Relaxed structures from a DFT study of CH3N(CH)CCHN(CH2)CH2 adsorbed on Ni-terminated δ-Ni2Si(100) (axes b < a < c)

They can include metastable forms and reference structures, such as a clean host or a free molecule. Learned potentials proposed many of the starting structures, and made any amorphous part.

A slab (C6H9N2Ni48Si24), relaxed in rev-vdW-DF2 with the first 32 atoms held:
89
Lattice="10.2355 0 0 -0.551 10.2207 0 0 0 25" pbc="T T F"
Ni 0.311 1.679 6
Ni 7.85 4.234 6
Ni 5.154 6.789 6
Ni 2.457 9.344 6
Ni 4.737 0.949 6.646
Ni 2.041 3.504 6.646
Ni 9.58 6.059 6.646
Ni 6.883 8.614 6.646
Si 9.008 0.055 6.872
Si 6.311 2.61 6.872
Si 3.615 5.165 6.872
Si 0.918 7.72 6.872
Si 2.542 1.332 7.232
Si -0.155 3.887 7.232
Si 7.384 6.443 7.232
Si 4.687 8.998 7.232
Ni 8.507 2.226 7.459
Ni 5.81 4.782 7.459
Ni 3.114 7.337 7.459
Ni 0.417 9.892 7.459
Ni 6.777 0.401 8.104
Ni 4.081 2.956 8.104
Ni 1.384 5.511 8.104
Ni 8.923 8.067 8.104
Ni 0.762 2.154 8.508
Ni 8.3 4.709 8.508
Ni 5.604 7.264 8.508
Ni 2.907 9.819 8.508
Ni 9.268 0.329 9.154
Ni 6.571 2.884 9.154
Ni 3.874 5.439 9.154
Ni 1.178 7.994 9.154
Si 9.828 6.307 9.303
Si 7.122 8.878 9.3
Si 4.991 1.231 9.353
Si 2.303 3.772 9.381
Si 8.769 2.489 9.738
Si 3.377 7.61 9.725
Si 0.674 10.163 9.742
Si 6.04 5.024 9.821
Ni 7.6 6.674 9.934
Ni 2.782 1.593 9.956
Ni 0.094 4.143 9.962
Ni 4.937 9.275 9.954
Ni 4.502 3.404 10.532
Ni 1.908 5.953 10.545
Ni 9.338 8.517 10.472
Ni 7.186 0.976 10.61
Ni 0.363 1.675 11.04
Ni 2.475 9.354 11.027
Ni 7.897 4.121 11.122
Ni 5.034 6.834 11.141
Ni 9.516 6.033 11.54
Ni 6.844 8.571 11.526
Ni 4.716 0.935 11.586
Ni 1.992 3.527 11.638
Si 8.988 0.008 11.781
Si 0.868 7.685 11.761
Ni 5.79 4.758 12.231
Si 3.544 5.138 12.242
Si 2.525 1.325 12.301
Si 6.29 2.534 12.264
Si -0.177 3.913 12.306
Si 7.358 6.431 12.284
Si 4.614 8.972 12.283
Ni 0.422 9.833 12.418
Ni 8.599 2.093 12.565
Ni 2.969 7.388 12.579
Ni 6.733 0.264 12.943
Ni 4.061 2.941 12.878
Ni 8.929 8.094 12.86
Ni 1.306 5.671 12.973
C 0.041 8.933 14.108
C 1.847 7.2 14.182
C 9.218 1.315 14.362
H 0.069 1.394 14.465
N 8.751 0.029 14.74
C 8.992 9.092 14.727
N 0.971 8.101 14.769
C 6.783 10.087 14.799
H 8.665 2.081 14.932
H 2.482 6.77 14.973
H 6.51 9.088 15.153
H 6.861 0.673 15.381
H 8.641 8.365 15.469
C 0.982 8.171 16.24
H 2.003 8 16.602
H 0.645 9.164 16.561
H 0.318 7.405 16.673

A slab (C6H9N2Ni48Si24), relaxed in rev-vdW-DF2 with the first 32 atoms held:
89
Lattice="10.2355 0 0 -0.551 10.2207 0 0 0 25" pbc="T T F"
Ni 0.311 1.679 6
Ni 7.85 4.234 6
Ni 5.154 6.789 6
Ni 2.457 9.344 6
Ni 4.737 0.949 6.646
Ni 2.041 3.504 6.646
Ni 9.58 6.059 6.646
Ni 6.883 8.614 6.646
Si 9.008 0.055 6.872
Si 6.311 2.61 6.872
Si 3.615 5.165 6.872
Si 0.918 7.72 6.872
Si 2.542 1.332 7.232
Si -0.155 3.887 7.232
Si 7.384 6.443 7.232
Si 4.687 8.998 7.232
Ni 8.507 2.226 7.459
Ni 5.81 4.782 7.459
Ni 3.114 7.337 7.459
Ni 0.417 9.892 7.459
Ni 6.777 0.401 8.104
Ni 4.081 2.956 8.104
Ni 1.384 5.511 8.104
Ni 8.923 8.067 8.104
Ni 0.762 2.154 8.508
Ni 8.3 4.709 8.508
Ni 5.604 7.264 8.508
Ni 2.907 9.819 8.508
Ni 9.268 0.329 9.154
Ni 6.571 2.884 9.154
Ni 3.874 5.439 9.154
Ni 1.178 7.994 9.154
Si 2.294 3.753 9.262
Si 9.815 6.335 9.299
Si 5.003 1.207 9.376
Si 7.136 8.892 9.376
Si 3.366 7.607 9.736
Si 8.731 2.484 9.797
Si 6.061 5.049 9.752
Si 0.657 10.144 9.785
Ni 2.791 1.575 9.94
Ni 0.084 4.146 9.892
Ni 7.612 6.699 9.957
Ni 4.936 9.249 9.979
Ni 7.212 0.844 10.535
Ni 4.591 3.384 10.535
Ni 1.799 5.99 10.54
Ni 9.305 8.547 10.541
Ni 0.35 1.736 11.029
Ni 7.797 4.286 11.113
Ni 5.126 6.813 11.075
Ni 2.526 9.321 11.064
Ni 2.05 3.49 11.478
Ni 9.594 6.019 11.527
Ni 4.685 0.97 11.631
Ni 6.889 8.566 11.631
Si 3.593 5.159 11.792
Si 0.874 7.698 11.907
Ni 8.488 2.196 12.235
Si 6.254 2.562 12.198
Si -0.148 3.84 12.205
Ni 0.427 9.923 12.205
Si 2.542 1.401 12.309
Si 7.42 6.439 12.305
Si 4.656 8.958 12.31
Si 8.394 10.198 12.284
Ni 5.752 4.805 12.52
Ni 3.037 7.288 12.524
Ni 6.731 0.371 12.88
Ni 4.041 3.156 12.976
Ni 1.423 5.353 13.001
Ni 9.067 8.067 12.995
C 4.676 4.539 14.205
C 2.843 6.182 14.173
H 9.54 5.622 14.565
C 0.393 5.694 14.657
N 3.945 5.574 14.775
C 2.124 7.255 14.824
C -0.202 8.086 14.802
N 0.779 7.067 14.909
H 5.389 4.16 14.954
H 0.232 9.072 15.007
H 2.551 8.143 15.297
H 0.786 5.033 15.442
H 9.163 7.871 15.441
H 4.988 7.106 15.794
C 4.448 6.17 16.02
H 5.139 5.471 16.504
H 3.611 6.391 16.696

A slab (C6H9N2Ni48Si24), relaxed in rev-vdW-DF2 with the first 32 atoms held:
89
Lattice="10.2355 0 0 -0.551 10.2207 0 0 0 25" pbc="T T F"
Ni 0.311 1.679 6
Ni 7.85 4.234 6
Ni 5.154 6.789 6
Ni 2.457 9.344 6
Ni 4.737 0.949 6.646
Ni 2.041 3.504 6.646
Ni 9.58 6.059 6.646
Ni 6.883 8.614 6.646
Si 9.008 0.055 6.872
Si 6.311 2.61 6.872
Si 3.615 5.165 6.872
Si 0.918 7.72 6.872
Si 2.542 1.332 7.232
Si -0.155 3.887 7.232
Si 7.384 6.443 7.232
Si 4.687 8.998 7.232
Ni 8.507 2.226 7.459
Ni 5.81 4.782 7.459
Ni 3.114 7.337 7.459
Ni 0.417 9.892 7.459
Ni 6.777 0.401 8.104
Ni 4.081 2.956 8.104
Ni 1.384 5.511 8.104
Ni 8.923 8.067 8.104
Ni 0.762 2.154 8.508
Ni 8.3 4.709 8.508
Ni 5.604 7.264 8.508
Ni 2.907 9.819 8.508
Ni 9.268 0.329 9.154
Ni 6.571 2.884 9.154
Ni 3.874 5.439 9.154
Ni 1.178 7.994 9.154
Si 4.976 1.215 9.305
Si 7.135 8.865 9.275
Si 2.301 3.78 9.385
Si 9.848 6.325 9.376
Si 8.763 2.501 9.734
Si 6.071 5.041 9.743
Si 0.674 10.17 9.736
Si 3.339 7.584 9.815
Ni 7.637 6.691 9.939
Ni 4.915 9.232 9.918
Ni 2.791 1.598 9.975
Ni 0.094 4.139 9.971
Ni 7.201 0.867 10.482
Ni 1.806 5.949 10.534
Ni 9.441 8.513 10.542
Ni 4.491 3.539 10.605
Ni 0.277 1.683 11.083
Ni 7.891 4.222 11.057
Ni 5.186 6.723 11.066
Ni 2.344 9.373 11.133
Ni 4.736 0.851 11.526
Ni 6.844 8.58 11.488
Ni 2.053 3.444 11.639
Ni 9.528 6.078 11.627
Si 8.959 0.029 11.817
Si 6.272 2.572 11.803
Ni 3.089 7.288 12.232
Si 0.844 7.68 12.231
Si 2.517 1.275 12.306
Si -0.177 3.864 12.294
Si 3.585 5.066 12.273
Si 7.361 6.488 12.279
Si 4.687 8.926 12.267
Ni 8.442 2.205 12.508
Ni 5.88 4.752 12.537
Ni 0.295 9.905 12.598
Ni 6.851 0.325 12.874
Ni 1.351 5.478 12.879
Ni 4.208 2.78 12.95
Ni 8.828 8.216 12.971
C 8.031 1.064 14.214
C 9.309 9.599 14.241
C 6.454 4.438 14.462
C 5.305 2.323 14.575
C 7.782 2.426 14.594
N 6.53 3.027 14.696
H 7.419 4.91 14.684
N 9.113 0.398 14.814
H 5.407 1.268 14.848
H 8.56 3.049 15.048
H 5.637 4.89 15.043
H -0.229 9.207 14.998
H 4.52 2.84 15.166
H 0.056 1.737 15.968
C 9.582 0.905 16.114
H 10.093 0.099 16.651
H 8.729 1.256 16.707

A slab (C6H9N2Ni48Si24), relaxed in rev-vdW-DF2 with the first 32 atoms held:
89
Lattice="10.2355 0 0 -0.551 10.2207 0 0 0 25" pbc="T T F"
Ni 0.311 1.679 6
Ni 7.85 4.234 6
Ni 5.154 6.789 6
Ni 2.457 9.344 6
Ni 4.737 0.949 6.646
Ni 2.041 3.504 6.646
Ni 9.58 6.059 6.646
Ni 6.883 8.614 6.646
Si 9.008 0.055 6.872
Si 6.311 2.61 6.872
Si 3.615 5.165 6.872
Si 0.918 7.72 6.872
Si 2.542 1.332 7.232
Si -0.155 3.887 7.232
Si 7.384 6.443 7.232
Si 4.687 8.998 7.232
Ni 8.507 2.226 7.459
Ni 5.81 4.782 7.459
Ni 3.114 7.337 7.459
Ni 0.417 9.892 7.459
Ni 6.777 0.401 8.104
Ni 4.081 2.956 8.104
Ni 1.384 5.511 8.104
Ni 8.923 8.067 8.104
Ni 0.762 2.154 8.508
Ni 8.3 4.709 8.508
Ni 5.604 7.264 8.508
Ni 2.907 9.819 8.508
Ni 9.268 0.329 9.154
Ni 6.571 2.884 9.154
Ni 3.874 5.439 9.154
Ni 1.178 7.994 9.154
Si 9.832 6.309 9.275
Si 7.122 8.881 9.305
Si 4.997 1.225 9.385
Si 2.309 3.77 9.376
Si 8.767 2.486 9.743
Si 3.371 7.615 9.736
Si 0.673 10.166 9.734
Si 6.036 5.029 9.815
Ni 0.098 4.136 9.939
Ni 7.611 6.677 9.918
Ni 2.79 1.584 9.971
Ni 4.936 9.264 9.975
Ni 4.503 3.394 10.534
Ni 1.902 5.958 10.542
Ni 9.347 8.532 10.482
Ni 7.187 0.983 10.604
Ni 0.352 1.666 11.057
Ni 7.882 4.168 11.066
Ni 5.039 6.818 11.134
Ni 2.422 9.347 11.083
Ni 9.54 6.024 11.488
Ni 6.88 8.517 11.526
Ni 4.749 0.888 11.638
Ni 1.989 3.523 11.626
Si 8.969 0.016 11.803
Si 0.869 7.694 11.818
Ni 5.785 4.733 12.232
Si 3.541 5.125 12.231
Si 2.519 1.309 12.295
Si 6.281 2.511 12.273
Si -0.178 3.932 12.278
Si 7.383 6.371 12.267
Si 4.661 8.94 12.306
Ni 8.576 2.196 12.537
Ni 0.352 9.869 12.51
Ni 2.99 7.351 12.601
Ni 4.047 2.923 12.879
Ni 8.995 7.991 12.873
Ni 6.904 0.225 12.95
Ni 1.289 5.66 12.97
C 1.769 7.043 14.242
C -0.062 8.727 14.213
C 9.152 1.882 14.462
C 7.449 9.989 14.575
C -0.309 10.089 14.594
N 9.225 0.47 14.696
H -0.118 2.352 14.682
N 1.018 8.059 14.815
H 7.549 8.934 14.85
H 8.335 2.336 15.042
H 2.464 6.649 15
H 1.019 0.489 15.052
H 7.215 0.288 15.164
H 2.19 9.388 15.99
C 1.476 8.558 16.123
H 1.98 7.746 16.66
H 0.617 8.907 16.709

A slab (C6H9N2Ni48Si24), relaxed in rev-vdW-DF2 with the first 32 atoms held:
89
Lattice="10.2355 0 0 -0.551 10.2207 0 0 0 25" pbc="T T F"
Ni 0.311 1.679 6
Ni 7.85 4.234 6
Ni 5.154 6.789 6
Ni 2.457 9.344 6
Ni 4.737 0.949 6.646
Ni 2.041 3.504 6.646
Ni 9.58 6.059 6.646
Ni 6.883 8.614 6.646
Si 9.008 0.055 6.872
Si 6.311 2.61 6.872
Si 3.615 5.165 6.872
Si 0.918 7.72 6.872
Si 2.542 1.332 7.232
Si -0.155 3.887 7.232
Si 7.384 6.443 7.232
Si 4.687 8.998 7.232
Ni 8.507 2.226 7.459
Ni 5.81 4.782 7.459
Ni 3.114 7.337 7.459
Ni 0.417 9.892 7.459
Ni 6.777 0.401 8.104
Ni 4.081 2.956 8.104
Ni 1.384 5.511 8.104
Ni 8.923 8.067 8.104
Ni 0.762 2.154 8.508
Ni 8.3 4.709 8.508
Ni 5.604 7.264 8.508
Ni 2.907 9.819 8.508
Ni 9.268 0.329 9.154
Ni 6.571 2.884 9.154
Ni 3.874 5.439 9.154
Ni 1.178 7.994 9.154
Si 4.974 1.219 9.283
Si 7.134 8.885 9.251
Si 2.307 3.763 9.445
Si 9.85 6.326 9.367
Si 8.751 2.477 9.78
Si 6.031 5.035 9.788
Si 3.326 7.569 9.781
Si 0.65 10.119 9.797
Ni 0.085 4.128 9.942
Ni 7.622 6.694 9.88
Ni 4.922 9.252 9.899
Ni 2.77 1.563 9.986
Ni 7.206 0.873 10.526
Ni 4.493 3.407 10.537
Ni 1.786 5.91 10.534
Ni 9.325 8.468 10.563
Ni 0.344 1.713 11.046
Ni 7.89 4.283 11.03
Ni 2.547 9.411 11.032
Ni 5.178 6.886 11.061
Ni 6.863 8.674 11.437
Ni 4.796 0.947 11.498
Ni 9.523 6.058 11.609
Ni 2.063 3.327 11.714
Si 8.993 0.049 12.123
Ni 8.497 2.241 12.241
Si 6.284 2.6 12.174
Ni 5.787 4.82 12.208
Si 3.525 5.091 12.248
Si 7.327 6.479 12.161
Ni 3.013 7.293 12.179
Ni 0.409 9.83 12.161
Si -0.135 3.864 12.262
Si 4.648 8.938 12.281
Si 0.768 7.63 12.367
Si 2.743 1.113 12.534
Ni 6.814 0.419 12.883
Ni 4.193 2.997 12.946
Ni 1.342 5.457 12.898
Ni 8.68 8.132 13.008
C 5.392 9.292 14.027
C 3.206 0.438 14.385
C 7.434 7.874 14.389
H 2.666 9.562 14.394
C 5.677 0.281 14.74
N 6.214 8.31 14.722
N 4.476 0.978 14.814
C 4.514 2.404 14.836
H 2.426 0.815 15.067
H 7.745 7.088 15.1
H 5.473 2.77 15.223
H 4.662 7.026 15.344
H 3.657 2.814 15.394
H 6.4 0.613 15.497
C 5.455 7.642 15.8
H 6.127 7.006 16.387
H 4.989 8.396 16.448
